Relaxed point defects in AgCuGa2O4 (P-6m2)

Each is one defect in a periodic cell, named by the atoms that it adds and removes. Nearby atoms may have rearranged, and its site needn't be the most stable one. Unless it was free, the lattice is the bulk crystal's, which may come from another functional.

One interstitial B atom (Ag12BCu12Ga24O48, charge +3), loosely relaxed in r2SCAN:
97
Lattice="8.9266 5.1538 0 0 10.3076 0 0 0 11.9235" pbc="T T T"
O 4.37 2.524 2.072
O 1.418 2.603 2.111
O 5.964 5.081 2.114
O 2.976 5.154 2.134
O 4.553 7.679 2.076
O 1.545 7.776 2.114
O 7.508 7.756 2.115
O 2.966 10.234 2.112
O 0.002 10.307 2.08
O 5.952 10.308 2.134
O 8.926 10.414 2.074
O 7.381 12.932 2.113
Ga 1.563 0.902 2.919
Ga 7.369 6.053 2.926
Ga 0 8.505 2.922
Ga 5.818 3.359 2.986
Ga 0 3.586 2.989
Ga 3.103 8.516 2.994
Ga 2.951 3.442 3.129
Ga 1.505 6.029 3.129
Ga 4.47 5.99 3.129
Ga 5.974 8.595 3.128
Ga 4.458 11.142 3.129
Ga 7.422 11.184 3.129
O 1.45 4.279 4.112
O 4.495 4.269 4.112
O 5.994 6.847 4.094
O 0.001 6.917 4.093
O 2.983 6.91 4.114
O 4.434 9.423 4.113
O 7.477 9.434 4.113
O 2.939 12.003 4.092
O 5.946 12.067 4.111
O 0.009 1.387 4.247
O 1.218 9.609 4.244
O 7.737 14.768 4.25
B 0.015 10.305 4.682
Cu 2.952 1.704 5.959
Cu 1.437 4.272 5.969
Cu 4.509 4.266 5.969
Cu 2.986 6.924 5.971
Cu 5.975 6.856 5.962
Cu 4.423 9.411 5.97
Cu 7.485 9.425 5.97
Cu 5.95 12.083 5.968
Cu 8.925 12.054 5.96
Cu 7.375 4.266 6.071
Cu 8.919 6.936 6.072
Cu 1.548 9.413 6.07
O 2.966 1.713 7.801
O 1.48 4.291 7.803
O 4.469 4.293 7.804
O 2.974 6.878 7.805
O 5.957 6.867 7.804
O 4.456 9.444 7.804
O 7.443 9.444 7.804
O 5.951 12.033 7.803
O 8.925 12.035 7.802
O 7.431 4.292 7.878
O 8.923 6.877 7.879
O 1.49 9.445 7.876
Ga 2.973 3.441 8.81
Ga 1.49 6.01 8.811
Ga 4.458 6.01 8.813
Ga 5.949 8.594 8.813
Ga 4.466 11.163 8.809
Ga 7.432 11.165 8.811
Ga 1.497 0.865 8.863
Ga 5.938 3.429 8.852
Ga 7.424 6.019 8.865
Ga 2.985 8.583 8.852
Ga 8.925 8.603 8.852
Ga 8.924 13.73 8.863
O 1.495 2.587 9.834
O 4.452 2.572 9.813
O 2.973 5.154 9.821
O 5.934 5.156 9.837
O 8.924 5.153 9.843
O 1.49 7.717 9.834
O 4.469 7.726 9.818
O 7.427 7.742 9.837
O 2.987 10.311 9.833
O 5.949 10.308 9.822
O 8.924 10.318 9.816
O 7.432 12.871 9.835
Ag 0 0.001 11.896
Ag 1.474 2.603 11.905
Ag 4.421 2.553 11.887
Ag 5.936 5.13 11.908
Ag -0.001 5.202 11.889
Ag 2.975 5.154 11.922
Ag 1.517 7.729 11.907
Ag 4.504 7.707 11.892
Ag 7.452 7.756 11.908
Ag 2.992 10.283 11.906
Ag 5.951 10.307 11.922
Ag 7.411 12.883 11.906

One interstitial B atom (Ag12BCu12Ga24O48, charge +1), loosely relaxed in r2SCAN:
97
Lattice="8.9266 5.1538 0 0 10.3076 0 0 0 11.9235" pbc="T T T"
Ag 5.88 5.115 0.033
Ag 2.98 5.234 0.034
Ag 4.534 7.685 0.035
Ag 7.504 7.693 0.041
Ag 1.489 7.8 0.042
Ag 6.026 10.269 0.034
Ag 8.925 10.387 0.032
Ag 4.404 12.848 0.042
Ag 7.371 12.84 0.034
Ga 1.494 11.163 1.436
O 1.493 2.687 2.1
O 5.915 5.118 2.137
O 0.012 5.202 2.137
O 2.971 5.203 2.137
O 4.517 7.71 2.139
O 3.078 10.248 2.099
O 5.996 10.27 2.139
O 7.394 12.863 2.138
O 8.834 15.401 2.1
O 7.524 7.681 2.194
O 1.493 7.82 2.196
O 4.387 12.834 2.196
Ga 0.05 3.463 3.108
Ga 2.936 3.465 3.109
Ga 4.467 6.011 3.146
Ga 7.439 5.956 3.108
Ga 1.492 6.058 3.144
Ga 3.03 8.609 3.111
Ga 5.999 8.562 3.144
Ga 4.474 11.11 3.111
Ga 7.442 11.163 3.146
Ga 5.913 13.716 3.145
Ga 8.882 13.762 3.11
O 6.007 6.838 4.149
O 7.496 9.417 4.15
O 0.259 1.568 4.182
O 1.493 4.32 4.15
O 4.417 4.264 4.15
O 0.004 6.926 4.15
O 2.981 6.925 4.152
O 4.491 9.432 4.151
O 1.494 9.737 4.181
O 2.728 11.874 4.182
O 5.908 11.993 4.152
O 7.419 14.585 4.15
B 1.493 11.164 4.28
Cu 4.442 4.292 5.999
Cu 7.368 4.256 5.992
Cu 1.485 4.375 5.993
Cu 2.983 6.891 6
Cu 5.968 6.856 5.998
Cu 8.921 6.873 6.016
Cu 4.528 9.41 5.994
Cu 7.46 9.441 5.999
Cu 1.491 9.457 6.018
Cu 2.969 12.016 6.019
Cu 5.938 12.007 6.001
Cu 8.919 12.044 5.999
O 2.995 1.735 7.825
O 1.482 4.348 7.824
O 4.454 4.306 7.842
O 7.389 4.272 7.823
O 2.977 6.873 7.843
O 5.94 6.868 7.842
O 8.896 6.888 7.822
O 1.482 9.422 7.824
O 4.5 9.427 7.825
O 7.435 9.459 7.842
O 5.95 12.022 7.843
O 8.912 12.027 7.843
Ga 1.48 0.863 8.81
Ga 2.971 3.455 8.82
Ga 7.417 6.01 8.819
Ga 2.981 8.583 8.821
Ga 8.917 8.608 8.819
Ga 4.471 11.164 8.822
Ga 8.908 13.737 8.819
Ga 5.931 3.432 8.864
Ga 1.481 6.031 8.864
Ga 4.456 6.017 8.86
Ga 5.957 8.584 8.865
Ga 7.431 11.17 8.86
O 1.48 2.597 9.724
O 8.904 5.15 9.725
O 2.98 10.304 9.724
O 4.446 2.575 9.852
O 2.966 5.165 9.864
O 5.937 5.153 9.863
O 1.48 7.745 9.852
O 4.464 7.731 9.864
O 7.442 7.728 9.853
O 5.95 10.304 9.863
O 8.92 10.319 9.862
O 7.424 12.886 9.864
Ag 1.492 2.845 11.788
Ag 3.217 10.168 11.785
Ag 8.695 15.324 11.788

One interstitial B atom (Ag12BCu12Ga24O48, charge +2, atomic moments summing to 0.9 μB), loosely relaxed in r2SCAN:
97
Lattice="8.9266 5.1538 0 0 10.3076 0 0 0 11.9235" pbc="T T T"
B 1.486 0.873 2.048
O 0.259 0.165 2.057
O 1.486 2.289 2.06
O 4.453 2.588 2.068
O 0.005 5.116 2.058
O 2.968 5.115 2.059
O 5.999 5.191 2.057
O 7.448 7.741 2.067
O 1.487 7.754 2.069
O 4.419 7.779 2.058
O 5.9 10.344 2.059
O 2.713 10.473 2.059
O 7.481 12.933 2.057
Ga 3.012 3.43 3.101
Ga 5.981 3.468 3.056
Ga 1.487 5.991 3.059
Ga 4.463 6.029 3.053
Ga 7.439 6.071 3.098
Ga 0.036 8.582 3.099
Ga 2.938 8.583 3.099
Ga 5.921 8.622 3.057
Ga 8.89 8.583 3.099
Ga 4.463 11.226 3.099
Ga 7.438 11.182 3.053
O 1.487 4.218 4.036
O 7.516 4.355 4.033
O 4.386 9.508 4.033
O 4.504 4.325 4.071
O 0.009 6.844 4.072
O 2.967 6.844 4.073
O 5.92 6.915 4.07
O 7.399 9.477 4.07
O 5.984 12.068 4.073
O 3.07 1.787 4.169
O 8.833 6.94 4.17
O 1.487 9.356 4.168
Ga 1.487 0.875 4.93
Cu 1.485 4.268 5.914
Cu 4.507 4.331 5.926
Cu 7.46 4.309 5.911
Cu 2.98 6.822 5.928
Cu 5.9 6.89 5.926
Cu 4.437 9.463 5.912
Cu 7.398 9.481 5.926
Cu 6.001 12.045 5.928
Cu 8.919 11.972 5.927
Cu 8.558 7.08 6.031
Cu 1.487 9.043 6.025
Cu 3.343 12.235 6.03
O 1.487 4.277 7.765
O 4.468 4.285 7.77
O 2.976 6.848 7.772
O 5.942 6.861 7.771
O 8.889 6.876 7.823
O 1.487 9.394 7.823
O 4.459 9.434 7.762
O 7.432 9.438 7.77
O 3.013 12.03 7.822
O 5.958 12.014 7.771
O 8.925 12.002 7.77
O 7.441 14.588 7.762
Ga 2.982 3.43 8.803
Ga 1.486 5.992 8.78
Ga 4.462 5.998 8.787
Ga 7.424 5.997 8.802
Ga 2.979 8.562 8.802
Ga 5.944 8.58 8.779
Ga 8.916 8.584 8.804
Ga 1.487 11.153 8.757
Ga 4.475 11.151 8.802
Ga 7.438 11.152 8.787
Ga 5.955 13.733 8.779
Ga 8.92 13.715 8.802
O 1.485 2.566 9.77
O 2.975 5.138 9.79
O 5.947 5.141 9.79
O 1.485 7.693 9.806
O 4.462 7.715 9.79
O 7.415 7.727 9.805
O 2.975 10.291 9.769
O 5.951 10.295 9.791
O 8.923 10.293 9.79
O 4.483 12.882 9.805
O 7.437 12.869 9.79
O 8.922 15.444 9.769
Ag 1.487 2.606 11.837
Ag 8.903 5.141 11.837
Ag 3.002 10.292 11.838
Ag 4.478 2.585 11.886
Ag 2.978 5.144 11.878
Ag 5.954 5.161 11.877
Ag 1.488 7.714 11.887
Ag 4.454 7.731 11.877
Ag 7.424 7.739 11.886
Ag 5.946 10.315 11.878
Ag 8.921 10.301 11.878
Ag 7.448 12.887 11.877
